Trigonal CoTiCl6 from first principles

This crystal was modelled from MnTiF6 (R-3; itself a constructed crystal) by replacing F by Cl, then replacing Mn by Co.

How was it computed?
The geometry is from HSE06 (VASP, 500 eV cutoff) under symmetry constraints. Single-point runs followed with optB86b-vdW+SOC (VASP). Values from r2SCAN (VASP) follow a separate relaxation.

Computing times, on virtual CPUs of a shared AMD EPYC server
Method | k-points | One run
HSE06 (VASP) | 2×2×2 | not given
r2SCAN (VASP) | 5×5×5 | not given
optB86b-vdW+SOC (VASP) | 5×5×5 | not given
SCAN (GPAW) | 5×5×5 | 5.8 min on 6 CPUs
TASK (GPAW) | 5×5×5 | 8.2 min on 4 CPUs
PBE0 (Quantum ESPRESSO) | 3×3×3 | not given
PBEsol+DMFT (w2dynamics) | 6×6×6 | not given
One run is the wall time to compute the 8-atom cell from scratch, at fixed geometry with those k-points, plus any analysis of its bands, orbitals and charges, which differs between methods. Semilocal runs correct the energies, forces and stresses of HSE06 (VASP) for a coarse k-mesh, and a single run's time leaves them out. DMFT's k-points and times are for primitive cells, which can have fewer atoms, and one run covers its bands and all the iterations of its loop.

Optical values are for the mean permittivity over polarisations, from direct transitions, broadened by 0.1 eV or more, and lack excitons, local fields and phonons. They have a k-mesh of their own (8×8×8), which can leave them a few per cent off. For HSE06 they come from its own bands, often on a coarser mesh. The onset of absorption is not the band gap. In tests on known crystals, it was typically 23% too low in PBEsol and 8% too low in r2SCAN, but 9% too high with the hybrid HSE06. Where d or f shells are partly filled, semilocal DFT can put their empty levels several eV too low, or make an insulator a metal, and the spectrum is then far off. In tests on transparent crystals, the index at 589 nm was typically 11% too high in PBEsol and 6% too high in r2SCAN, and 3 or 4% off with the hybrid HSE06. The HSE06 k-mesh is coarse, which can put its gap about 0.1 eV off. The spins were started parallel, and another order may lie lower. A review of the runs doubts the band gap from PBEsol+DMFT (w2dynamics), as the run may have ended in a false, metastable or unconverged electronic or spin state.

Where are the atoms?
The crystal is trigonal (R-3). Its primitive cell in extended XYZ format, in Å:
8
Lattice="3.0798 -5.4428 -1.7781 0 -5.4428 3.5563 -3.0798 -5.4428 -1.7781" pbc="T T T"
Cl -1.921 -6.829 -0.08
Cl 1.921 -9.499 0.08
Cl 0.891 -6.829 1.704
Cl -0.891 -9.499 -1.704
Cl 1.03 -6.829 -1.624
Cl -1.03 -9.499 1.624
Ti 0 -8.164 0
Co 0 0 0

Ti has 6 Cl at 2.34 Å; Co has 6 Cl at 2.48 Å.

What does the calculation predict?
Property | HSE06 | r2SCAN | optB86b-vdW+SOC
Band gap (eV) | 2.90 | 1.21 | 0.21
Formation energy (eV/atom) | −1.488 | −1.439 | n/a
Spin moment per atom (μB) | 0.38 | 0.38 | 0.37
Volume per atom (Å³) | 22.35 | 21.51 | n/a
Onset of strong absorption (10 per μm), in eV | 3.18 | 2.02 | n/a
Reflectance at 589 nm (%) | 15.3 | 28.0 | n/a

In HSE06 the valence edge is mainly Cl p; the conduction edge is mainly Ti d and Co d. The Bethe-Salpeter method HSE06+BSE in the program VASP has no result, as its attraction between an electron and a hole came out nearly as large as the gap, or larger. Dynamical mean-field theory (PBEsol+DMFT in w2dynamics; U = 8.1 eV and J = 0.88 eV on Co d; U = 4.6 eV and J = 0.57 eV on Ti d; a static U of 4 eV on Cl p) describes the paramagnet at 600 K. Such results depend on U and J, and a gap is typically 0.6 eV off. The paramagnet is an insulator, whose states are 43% Ti and Co d just below the gap and 86% just above. It has a gap of about 2.0 eV and unscreened d moments of up to 3.0 μB.

What is known of its stability?
At 0 K, the machine-learned potential SevenNet-l3i5 finds no imaginary vibration in a supercell of 64 atoms.